Relaxed structures: Cr2NiB2

In Cr2NiB2, every Ni atom was replaced by Pd or Pt. Each began in the structure of Cr2NiB2, and the atoms and the lattice relaxed within its symmetry.

Cr2NiB2 (Immm), relaxed in PBEsol:
{"group": "Immm", "cell": {"a": 3.024, "b": 4.337, "c": 6.559}, "sites": [["B", "4g", 0, 0.3001, 0], ["Cr", "4i", 0, 0, 0.3024], ["Ni", "2b", 0, 0.5, 0.5]]}

Cr2PdB2 (Immm), not the ground state, unstable to distortion according to a learned potential, relaxed in PBEsol (doubtful):
{"group": "Immm", "cell": {"a": 3.087, "b": 4.637, "c": 6.814}, "sites": [["B", "4g", 0, 0.3179, 0], ["Cr", "4i", 0, 0, 0.3117], ["Pd", "2b", 0, 0.5, 0.5]]}

Cr2PtB2 (Immm), not the ground state, unstable to distortion according to a learned potential, relaxed in PBEsol (doubtful):
{"group": "Immm", "cell": {"a": 3.137, "b": 4.622, "c": 6.851}, "sites": [["B", "4g", 0, 0.3174, 0], ["Cr", "4i", 0, 0, 0.312], ["Pt", "2b", 0, 0.5, 0.5]]}

Cr2PtB2 (Immm), held on the lattice of Cr2NiB2, relaxed in r2SCAN:
{"group": "Immm", "cell": {"a": 3.028, "b": 4.349, "c": 6.584}, "sites": [["B", "4g", 0, 0.3166, 0], ["Cr", "4i", 0, 0, 0.3074], ["Pt", "2b", 0, 0.5, 0.5]]}

Cr2PtB2 (Immm), held on the lattice of Cr2NiB2, relaxed in PBEsol:
{"group": "Immm", "cell": {"a": 3.024, "b": 4.337, "c": 6.559}, "sites": [["B", "4g", 0, 0.3159, 0], ["Cr", "4i", 0, 0, 0.307], ["Pt", "2b", 0, 0.5, 0.5]]}
